Relaxed point defects in Mn2SiO4 (Pnma)

Each is one defect in a periodic cell, named by the atoms that it adds and removes. Nearby atoms may have rearranged, and its site needn't be the most stable one. Unless it was free, the lattice is the bulk crystal's, which may come from another functional.

One O vacancy (Mn32O63Si16), relaxed in r2SCAN+U:
111
Lattice="0 6.2733 -9.8056 0 0 19.6112 10.586 -12.5465 9.8056" pbc="T T T"
Si 1.032 4.71 -7.706
O 1.002 4.711 -6.084
O 1.741 3.403 -3.499
Si 1.026 4.711 -2.813
Mn 2.324 1.568 -2.522
O 0.502 1.568 -1.428
O 6.299 -1.565 -1.259
O 0.998 4.707 -1.192
O 3.557 0.259 -1.044
Mn 2.985 -1.57 -0.071
Mn 0.004 0.004 0.001
Mn 0.004 3.133 0.001
Si 6.329 -1.563 0.362
O 4.807 -1.57 1.03
O 7.045 -2.868 1.055
O 1.738 -0.243 1.428
O 1.738 3.379 1.428
Si 1.032 4.7 2.099
Mn 5.275 0.004 2.444
Mn 5.302 -3.135 2.451
Mn 2.202 1.568 2.459
O 8.955 -6.007 3.509
O 6.294 -1.567 3.637
O 1.002 4.699 3.721
O 5.807 -4.705 3.869
O 3.573 -3.398 3.859
O 3.525 0.266 3.863
Si 4.29 -4.705 4.547
Mn 2.985 -1.579 4.842
Mn 10.582 -9.405 4.904
Mn 7.656 -4.705 4.932
Mn 0.034 0.029 4.888
Mn 0.034 3.107 4.888
Si 6.327 -1.572 5.259
O 7.043 -6.527 5.939
O 7.043 -2.883 5.939
O 4.81 -1.57 5.937
O 4.314 -4.705 6.168
O 10.098 -7.825 6.31
O 1.738 -0.252 6.304
O 1.738 3.388 6.304
Si 1.026 4.699 6.992
Mn 2.331 1.568 7.293
Mn 8.279 -7.838 7.419
Mn 5.307 -6.269 7.36
Mn 5.307 -3.141 7.36
O 8.858 -9.668 8.399
O 8.861 -6.013 8.401
O 0.508 1.568 8.396
O 6.299 -1.571 8.546
O 0.998 4.703 8.614
O 5.784 -4.705 8.787
O 3.557 -3.396 8.761
O 3.573 0.261 8.76
Si 4.262 -4.705 9.459
Mn 2.985 -1.567 9.735
Mn 0.009 -0.001 9.81
Mn 0.009 3.138 9.81
Mn 7.616 -4.705 9.877
Si 6.329 -1.574 10.168
O 4.807 -1.566 10.836
O 7.032 -6.526 10.857
O 7.032 -2.884 10.857
O 9.625 -10.978 11
O 4.279 -4.705 11.079
O 10.104 -7.835 11.225
O 1.757 -0.273 11.216
O 1.757 3.41 11.216
Mn 5.275 -3.141 12.25
Mn 2.329 1.568 12.192
Mn 8.286 -7.861 12.334
Si 9.762 -10.978 12.643
O 8.955 -9.676 13.315
O 8.856 -6.014 13.301
O 0.503 1.568 13.29
O 6.294 -1.569 13.443
O 5.77 -4.705 13.675
O 3.525 -3.403 13.668
O 3.573 0.262 13.665
Si 4.255 -4.705 14.353
Mn 2.985 -1.558 14.648
Mn 10.582 -6.278 14.709
Mn 7.608 -4.705 14.767
Si 6.327 -1.564 15.065
O 4.81 -1.566 15.742
O 7.038 -6.535 15.751
O 7.038 -2.875 15.751
O 9.621 -10.978 15.902
O 4.305 -4.705 15.974
O 10.098 -7.858 16.116
O 1.741 -0.267 16.112
Mn 8.279 -7.845 17.224
Mn 5.313 -6.272 17.162
Mn 5.313 -3.138 17.162
Si 9.578 -10.978 17.524
O 8.861 -9.67 18.207
O 8.858 -6.015 18.204
O 5.808 -4.705 18.589
O 3.573 -3.397 18.565
Si 4.287 -4.705 19.254
Mn 7.636 -4.705 19.711
O 7.045 -6.542 20.666
O 9.606 -10.978 20.8
O 4.31 -4.705 20.876
O 10.104 -7.849 21.031
Mn 8.286 -7.822 22.139
Mn 5.302 -6.275 22.062
Si 9.571 -10.978 22.421
O 8.856 -9.669 23.107
O 9.596 -10.978 25.7
Si 9.568 -10.978 27.322
